Relaxed structures from a DFT study of SiI2N(C(CH3)(NCH3))(CH3) adsorbed on Si-terminated IrSi(011) (axes b < a < c)

They can include metastable forms and reference structures, such as a clean host or a free molecule. Learned potentials proposed many of the starting structures, and made any amorphous part.

A slab (C4H9I2Ir48N2Si49), relaxed in rev-vdW-DF2 with the first 48 atoms held:
114
Lattice="13.176 0 0 -5.5698 11.9409 0 0 0 25" pbc="T T F"
Si 6.923 2.416 6
Si -0.296 2.818 6
Si 2.237 5.401 6
Si 8.194 5.803 6
Si -2.449 8.386 6
Si 3.507 8.788 6
Si 6.04 11.371 6
Si -1.179 11.774 6
Ir 0.398 0.6 6.788
Ir 4.62 2.107 6.788
Ir 8.888 3.585 6.788
Ir -0.066 5.092 6.788
Ir 4.201 6.571 6.788
Ir 8.423 8.078 6.788
Ir -0.485 9.556 6.788
Ir 3.737 11.063 6.788
Ir 6.696 0.194 7.05
Ir 10.963 1.672 7.05
Ir 2.009 3.179 7.05
Ir 6.277 4.657 7.05
Ir -2.677 6.164 7.05
Ir 1.59 7.643 7.05
Ir 5.812 9.15 7.05
Ir -3.096 10.628 7.05
Si 2.703 0.961 7.837
Si 8.66 1.364 7.837
Si 11.193 3.947 7.837
Si 3.973 4.349 7.837
Si 6.506 6.932 7.837
Si -0.713 7.334 7.837
Si 1.82 9.917 7.837
Si 7.777 10.319 7.837
Si 12.434 0.724 8.916
Si 5.215 1.126 8.916
Si 7.747 3.709 8.916
Si 0.528 4.111 8.916
Si 3.061 6.694 8.916
Si 9.018 7.096 8.916
Si -1.625 9.68 8.916
Si 4.331 10.082 8.916
Ir 10.131 0.415 9.704
Ir 1.222 1.894 9.704
Ir 5.444 3.401 9.704
Ir 9.712 4.879 9.704
Ir 0.758 6.386 9.704
Ir 5.025 7.864 9.704
Ir -3.929 9.371 9.704
Ir 0.339 10.849 9.704
Ir 7.526 1.504 9.915
Ir 7.105 5.954 9.924
Ir -1.847 7.488 9.904
Ir 2.428 8.945 9.911
Ir 6.637 10.458 9.909
Ir -2.266 11.919 9.892
Ir -1.357 3.012 9.965
Ir 2.832 4.463 9.959
Si 3.529 2.245 10.723
Si 9.51 2.644 10.745
Si -1.166 5.3 10.674
Si 7.313 8.24 10.735
Si 0.159 8.61 10.745
Si 2.626 11.227 10.74
Si -4.561 11.606 10.731
Si 4.811 5.632 10.784
Si 1.473 5.505 11.833
Si 0.146 2.078 11.875
Si 6.143 2.498 11.871
Si 8.575 5.101 11.877
Si 3.888 8.095 11.892
Si -3.243 8.428 11.868
Si -0.772 11.092 11.868
Si 5.252 11.444 11.883
Ir -2.504 6.193 12.505
Ir -3.085 10.778 12.509
Ir 6.831 0.281 12.588
Ir 10.992 1.839 12.603
Ir 1.572 7.807 12.627
Ir 5.966 9.226 12.58
Ir 6.296 4.821 12.65
Ir 4.163 1.331 12.783
Ir 8.371 2.861 12.805
Ir 2.1 3.238 12.811
Ir -0.469 4.311 12.793
Ir 8.015 7.298 12.791
Ir -1.023 8.824 12.762
Ir 3.307 10.293 12.795
Ir 7.503 11.82 12.799
Ir 3.69 5.859 12.87
Si 9.101 0.626 13.411
Si 4.465 3.577 13.438
Si 10.335 4.028 13.415
Si 5.691 7.026 13.408
Si 8.227 9.583 13.409
Si 0.962 10.004 13.41
Si 1.9 0.93 13.645
Si -0.36 6.624 13.618
Si 1.063 4.263 14.592
H -0.983 8.594 15.326
N -0.679 6.523 15.49
H -0.441 2.185 15.701
I 2.674 5.865 15.779
N -0.208 4.26 15.9
C -1.185 7.788 16.049
I 2.276 0.698 16.166
C -0.815 5.418 16.235
H -2.274 7.755 16.209
C -0.695 2.972 16.424
H 11.388 2.978 16.526
H -0.671 8.036 16.991
H 10.447 5.598 17.188
H -0.219 2.722 17.384
C -1.67 5.46 17.467
H -1.576 4.55 18.064
H -1.388 6.315 18.096

A slab (C4H9I2Ir48N2Si49), relaxed in rev-vdW-DF2 with the first 48 atoms held:
114
Lattice="13.176 0 0 -5.5698 11.9409 0 0 0 25" pbc="T T F"
Si 6.923 2.416 6
Si -0.296 2.818 6
Si 2.237 5.401 6
Si 8.194 5.803 6
Si -2.449 8.386 6
Si 3.507 8.788 6
Si 6.04 11.371 6
Si -1.179 11.774 6
Ir 0.398 0.6 6.788
Ir 4.62 2.107 6.788
Ir 8.888 3.585 6.788
Ir -0.066 5.092 6.788
Ir 4.201 6.571 6.788
Ir 8.423 8.078 6.788
Ir -0.485 9.556 6.788
Ir 3.737 11.063 6.788
Ir 6.696 0.194 7.05
Ir 10.963 1.672 7.05
Ir 2.009 3.179 7.05
Ir 6.277 4.657 7.05
Ir -2.677 6.164 7.05
Ir 1.59 7.643 7.05
Ir 5.812 9.15 7.05
Ir -3.096 10.628 7.05
Si 2.703 0.961 7.837
Si 8.66 1.364 7.837
Si 11.193 3.947 7.837
Si 3.973 4.349 7.837
Si 6.506 6.932 7.837
Si -0.713 7.334 7.837
Si 1.82 9.917 7.837
Si 7.777 10.319 7.837
Si 12.434 0.724 8.916
Si 5.215 1.126 8.916
Si 7.747 3.709 8.916
Si 0.528 4.111 8.916
Si 3.061 6.694 8.916
Si 9.018 7.096 8.916
Si -1.625 9.68 8.916
Si 4.331 10.082 8.916
Ir 10.131 0.415 9.704
Ir 1.222 1.894 9.704
Ir 5.444 3.401 9.704
Ir 9.712 4.879 9.704
Ir 0.758 6.386 9.704
Ir 5.025 7.864 9.704
Ir -3.929 9.371 9.704
Ir 0.339 10.849 9.704
Ir 7.526 1.506 9.915
Ir -1.374 2.978 9.915
Ir 2.838 4.494 9.9
Ir 7.113 5.962 9.913
Ir -1.853 7.477 9.904
Ir 2.423 8.951 9.918
Ir 6.641 10.455 9.904
Ir -2.265 11.927 9.992
Si 3.501 2.299 10.73
Si 9.507 2.653 10.741
Si -1.175 5.263 10.728
Si 7.324 8.241 10.737
Si 2.628 11.233 10.746
Si -4.56 11.608 10.727
Si 4.821 5.636 10.751
Si 0.119 8.625 10.757
Si 0.144 2.143 11.891
Si 6.144 2.513 11.894
Si 8.601 5.136 11.881
Si 1.464 5.495 11.868
Si 3.902 8.107 11.879
Si -3.222 8.521 11.889
Si -0.753 11.11 11.874
Si 5.261 11.464 11.866
Ir 5.954 9.239 12.549
Ir 6.859 0.302 12.613
Ir 11.008 1.85 12.584
Ir 2.167 3.296 12.565
Ir 6.306 4.847 12.608
Ir -2.518 6.282 12.566
Ir 1.607 7.824 12.599
Ir 4.184 1.354 12.763
Ir 8.393 2.891 12.81
Ir -0.489 4.331 12.789
Ir 3.694 5.872 12.812
Ir 8.016 7.341 12.804
Ir 3.334 10.313 12.804
Ir 7.511 11.826 12.762
Ir -0.965 8.866 12.861
Ir -3.005 10.812 12.861
Si 9.124 0.656 13.412
Si 4.412 3.623 13.416
Si 10.364 4.06 13.402
Si -0.256 6.598 13.398
Si 5.669 7.041 13.414
Si 1.031 10.024 13.403
Si 8.141 9.609 13.481
Si 1.839 1.109 13.567
H -0.246 2.131 15.079
Si -2.578 10.635 15.079
N 1.682 1.387 15.411
C 0.55 2.227 15.831
H 0.037 11.681 15.81
H 0.832 3.289 15.898
N 3.556 0.166 16.002
C 2.698 1.184 16.244
I -1.282 8.818 16.285
I 8.257 10.071 16.287
C 4.937 0.261 16.508
H 5.256 1.311 16.525
H 0.153 1.875 16.795
H 3.243 3.073 17.084
C 2.903 2.08 17.426
H -0.526 11.75 17.506
H 1.953 2.232 17.955
H 3.634 1.673 18.131

A slab (C4H9I2Ir48N2Si49), relaxed in rev-vdW-DF2 with the first 48 atoms held:
114
Lattice="13.176 0 0 -5.5698 11.9409 0 0 0 25" pbc="T T F"
Si 6.923 2.416 6
Si -0.296 2.818 6
Si 2.237 5.401 6
Si 8.194 5.803 6
Si -2.449 8.386 6
Si 3.507 8.788 6
Si 6.04 11.371 6
Si -1.179 11.774 6
Ir 0.398 0.6 6.788
Ir 4.62 2.107 6.788
Ir 8.888 3.585 6.788
Ir -0.066 5.092 6.788
Ir 4.201 6.571 6.788
Ir 8.423 8.078 6.788
Ir -0.485 9.556 6.788
Ir 3.737 11.063 6.788
Ir 6.696 0.194 7.05
Ir 10.963 1.672 7.05
Ir 2.009 3.179 7.05
Ir 6.277 4.657 7.05
Ir -2.677 6.164 7.05
Ir 1.59 7.643 7.05
Ir 5.812 9.15 7.05
Ir -3.096 10.628 7.05
Si 2.703 0.961 7.837
Si 8.66 1.364 7.837
Si 11.193 3.947 7.837
Si 3.973 4.349 7.837
Si 6.506 6.932 7.837
Si -0.713 7.334 7.837
Si 1.82 9.917 7.837
Si 7.777 10.319 7.837
Si 12.434 0.724 8.916
Si 5.215 1.126 8.916
Si 7.747 3.709 8.916
Si 0.528 4.111 8.916
Si 3.061 6.694 8.916
Si 9.018 7.096 8.916
Si -1.625 9.68 8.916
Si 4.331 10.082 8.916
Ir 10.131 0.415 9.704
Ir 1.222 1.894 9.704
Ir 5.444 3.401 9.704
Ir 9.712 4.879 9.704
Ir 0.758 6.386 9.704
Ir 5.025 7.864 9.704
Ir -3.929 9.371 9.704
Ir 0.339 10.849 9.704
Ir 7.526 1.496 9.918
Ir -1.377 2.972 9.907
Ir 2.841 4.487 9.915
Ir -1.854 7.469 9.901
Ir 2.425 8.943 9.905
Ir -2.257 11.932 9.897
Ir 7.136 5.993 9.982
Ir 6.635 10.472 9.951
Si 3.509 2.271 10.743
Si 9.508 2.636 10.736
Si -1.166 5.247 10.726
Si 7.306 8.287 10.684
Si 0.122 8.619 10.714
Si -4.539 11.614 10.714
Si 4.82 5.622 10.753
Si 2.633 11.212 10.76
Si 0.104 2.124 11.886
Si 6.114 2.444 11.886
Si 8.568 5.028 11.872
Si 1.435 5.442 11.876
Si 3.897 8.064 11.864
Si -3.292 8.419 11.881
Si -0.788 11.071 11.857
Si 5.213 11.444 11.86
Ir -2.551 6.208 12.529
Ir 1.579 7.798 12.529
Ir -3.09 10.773 12.517
Ir 6.836 0.241 12.601
Ir 10.974 1.815 12.582
Ir 2.153 3.241 12.597
Ir 6.25 4.744 12.6
Ir 5.899 9.242 12.639
Ir 7.881 7.164 12.71
Ir 7.473 11.793 12.744
Ir 4.17 1.291 12.787
Ir 8.363 2.825 12.804
Ir -0.503 4.304 12.798
Ir 3.67 5.843 12.797
Ir -1.039 8.804 12.775
Ir 3.287 10.272 12.863
Si 9.085 0.62 13.445
Si 1.838 1.001 13.401
Si 4.396 3.567 13.436
Si 10.346 3.997 13.397
Si -0.301 6.588 13.393
Si 8.235 9.582 13.446
Si 0.912 9.984 13.381
Si 5.661 6.905 13.525
C 7.878 7.538 14.855
Si 5.554 9.231 14.914
N 8.359 8.862 15.041
H 9.658 6.5 15.338
N 6.244 7.506 15.257
H 8.221 5.466 15.39
C 8.6 6.468 15.636
I 3.206 8.901 15.866
H -3.729 10.315 16.05
H -2.986 8.699 16.11
C -3.948 9.242 16.143
H 6.26 5.702 16.37
I 6.217 11.156 16.38
C 5.908 6.737 16.471
H 4.818 6.716 16.593
H 8.541 6.625 16.726
H 8.749 9.073 17.121
H 6.357 7.199 17.363

A slab (C4H9I2Ir48N2Si49), relaxed in rev-vdW-DF2 with the first 48 atoms held:
114
Lattice="13.176 0 0 -5.5698 11.9409 0 0 0 25" pbc="T T F"
Si 6.923 2.416 6
Si -0.296 2.818 6
Si 2.237 5.401 6
Si 8.194 5.803 6
Si -2.449 8.386 6
Si 3.507 8.788 6
Si 6.04 11.371 6
Si -1.179 11.774 6
Ir 0.398 0.6 6.788
Ir 4.62 2.107 6.788
Ir 8.888 3.585 6.788
Ir -0.066 5.092 6.788
Ir 4.201 6.571 6.788
Ir 8.423 8.078 6.788
Ir -0.485 9.556 6.788
Ir 3.737 11.063 6.788
Ir 6.696 0.194 7.05
Ir 10.963 1.672 7.05
Ir 2.009 3.179 7.05
Ir 6.277 4.657 7.05
Ir -2.677 6.164 7.05
Ir 1.59 7.643 7.05
Ir 5.812 9.15 7.05
Ir -3.096 10.628 7.05
Si 2.703 0.961 7.837
Si 8.66 1.364 7.837
Si 11.193 3.947 7.837
Si 3.973 4.349 7.837
Si 6.506 6.932 7.837
Si -0.713 7.334 7.837
Si 1.82 9.917 7.837
Si 7.777 10.319 7.837
Si 12.434 0.724 8.916
Si 5.215 1.126 8.916
Si 7.747 3.709 8.916
Si 0.528 4.111 8.916
Si 3.061 6.694 8.916
Si 9.018 7.096 8.916
Si -1.625 9.68 8.916
Si 4.331 10.082 8.916
Ir 10.131 0.415 9.704
Ir 1.222 1.894 9.704
Ir 5.444 3.401 9.704
Ir 9.712 4.879 9.704
Ir 0.758 6.386 9.704
Ir 5.025 7.864 9.704
Ir -3.929 9.371 9.704
Ir 0.339 10.849 9.704
Ir -1.372 2.969 9.882
Ir 2.839 4.485 9.922
Ir 7.108 5.95 9.904
Ir -1.854 7.473 9.903
Ir -2.248 11.927 9.89
Ir 7.515 1.51 9.987
Ir 2.446 8.975 9.956
Ir 6.631 10.432 9.959
Si 3.517 2.262 10.732
Si 9.516 2.667 10.715
Si -1.179 5.252 10.727
Si 4.831 5.62 10.739
Si 7.321 8.222 10.735
Si 0.14 8.61 10.715
Si 2.605 11.274 10.69
Si -4.535 11.595 10.711
Si 5.206 11.397 11.847
Si 0.111 2.088 11.872
Si 6.135 2.467 11.897
Si 8.563 5.106 11.904
Si 1.426 5.417 11.887
Si 3.934 8.023 11.855
Si -3.309 8.459 11.91
Si -0.708 11.061 11.896
Ir 10.979 1.807 12.462
Ir -2.562 6.228 12.544
Ir -3.057 10.793 12.514
Ir 2.145 3.216 12.58
Ir 6.283 4.803 12.604
Ir 1.567 7.717 12.561
Ir -1.034 8.797 12.723
Ir 3.201 10.131 12.685
Ir 7.475 11.764 12.732
Ir 6.83 0.29 12.804
Ir 4.179 1.31 12.794
Ir 8.388 2.814 12.774
Ir -0.528 4.271 12.778
Ir 3.68 5.815 12.791
Ir 7.94 7.335 12.798
Ir 5.875 9.275 12.896
Si 1.825 0.988 13.409
Si 4.396 3.584 13.41
Si 10.329 3.991 13.387
Si -0.309 6.558 13.395
Si 5.635 6.974 13.474
Si 0.956 9.854 13.531
Si 9.161 0.582 13.564
Si 8.232 9.603 13.62
Si 4.521 10.221 14.632
C 6.421 0.028 14.765
N 0.724 10.7 15.121
N 4.261 11.887 15.08
H 6.439 2.096 15.367
H 11.53 1.021 15.798
C 6.285 1.102 15.797
C 10.514 0.723 16.115
I -4.352 9.493 16.063
H 5.286 1.058 16.265
H 9.945 1.637 16.345
H 0.403 9.111 16.43
C 0.371 10.207 16.448
H 7.029 0.933 16.597
I 4.268 8.847 16.703
H -0.647 10.528 16.72
H 10.596 0.127 17.037
H 1.087 10.568 17.201

A slab (C4H9I2Ir48N2Si49), relaxed in rev-vdW-DF2 with the first 48 atoms held:
114
Lattice="13.176 0 0 -5.5698 11.9409 0 0 0 25" pbc="T T F"
Si 6.923 2.416 6
Si -0.296 2.818 6
Si 2.237 5.401 6
Si 8.194 5.803 6
Si -2.449 8.386 6
Si 3.507 8.788 6
Si 6.04 11.371 6
Si -1.179 11.774 6
Ir 0.398 0.6 6.788
Ir 4.62 2.107 6.788
Ir 8.888 3.585 6.788
Ir -0.066 5.092 6.788
Ir 4.201 6.571 6.788
Ir 8.423 8.078 6.788
Ir -0.485 9.556 6.788
Ir 3.737 11.063 6.788
Ir 6.696 0.194 7.05
Ir 10.963 1.672 7.05
Ir 2.009 3.179 7.05
Ir 6.277 4.657 7.05
Ir -2.677 6.164 7.05
Ir 1.59 7.643 7.05
Ir 5.812 9.15 7.05
Ir -3.096 10.628 7.05
Si 2.703 0.961 7.837
Si 8.66 1.364 7.837
Si 11.193 3.947 7.837
Si 3.973 4.349 7.837
Si 6.506 6.932 7.837
Si -0.713 7.334 7.837
Si 1.82 9.917 7.837
Si 7.777 10.319 7.837
Si 12.434 0.724 8.916
Si 5.215 1.126 8.916
Si 7.747 3.709 8.916
Si 0.528 4.111 8.916
Si 3.061 6.694 8.916
Si 9.018 7.096 8.916
Si -1.625 9.68 8.916
Si 4.331 10.082 8.916
Ir 10.131 0.415 9.704
Ir 1.222 1.894 9.704
Ir 5.444 3.401 9.704
Ir 9.712 4.879 9.704
Ir 0.758 6.386 9.704
Ir 5.025 7.864 9.704
Ir -3.929 9.371 9.704
Ir 0.339 10.849 9.704
Ir 7.521 1.503 9.914
Ir -1.375 2.977 9.915
Ir 2.844 4.504 9.922
Ir 7.112 5.968 9.92
Ir -1.85 7.473 9.901
Ir 6.643 10.463 9.903
Ir -2.26 11.934 9.916
Ir 2.418 8.942 9.982
Si 3.514 2.276 10.738
Si 9.505 2.652 10.748
Si -1.165 5.264 10.73
Si 7.321 8.249 10.746
Si 0.122 8.618 10.727
Si 2.619 11.251 10.746
Si -4.554 11.605 10.748
Si 4.824 5.639 10.752
Si 0.116 2.149 11.883
Si 6.15 2.518 11.879
Si 8.583 5.14 11.885
Si 1.431 5.537 11.892
Si 3.927 8.128 11.864
Si -3.228 8.481 11.875
Si -0.762 11.123 11.869
Si 5.261 11.473 11.881
Ir -2.522 6.263 12.538
Ir 6.848 0.318 12.625
Ir 10.993 1.862 12.606
Ir 2.168 3.295 12.564
Ir 6.288 4.848 12.612
Ir 5.985 9.27 12.571
Ir -3.052 10.806 12.598
Ir 4.197 1.359 12.811
Ir 8.381 2.893 12.812
Ir -0.476 4.361 12.78
Ir 3.704 5.868 12.846
Ir 8.005 7.332 12.82
Ir -0.973 8.831 12.782
Ir 3.311 10.317 12.786
Ir 7.507 11.848 12.816
Ir 1.675 7.778 12.86
Si 9.113 0.651 13.421
Si 1.874 1.072 13.409
Si 4.433 3.622 13.411
Si 10.359 4.061 13.374
Si 5.689 7.045 13.425
Si 8.237 9.612 13.419
Si 0.945 10.064 13.393
Si -0.349 6.616 13.654
Si 2.279 7.449 15.032
N -0.522 6.667 15.518
H -1.164 4.69 15.692
H -2.485 5.875 15.894
I 4.447 8.41 16.043
C -1.426 5.669 16.118
N 1.022 8.29 16.125
I 2.416 5.169 16.167
C -0.174 7.719 16.284
H 2.149 10.06 16.282
H 0.427 10.259 16.657
C 1.288 9.585 16.766
H -1.451 9.278 16.941
H -1.266 5.613 17.202
C -1.13 8.283 17.293
H -2.027 7.668 17.391
H 1.522 9.457 17.834
H -0.663 8.416 18.28
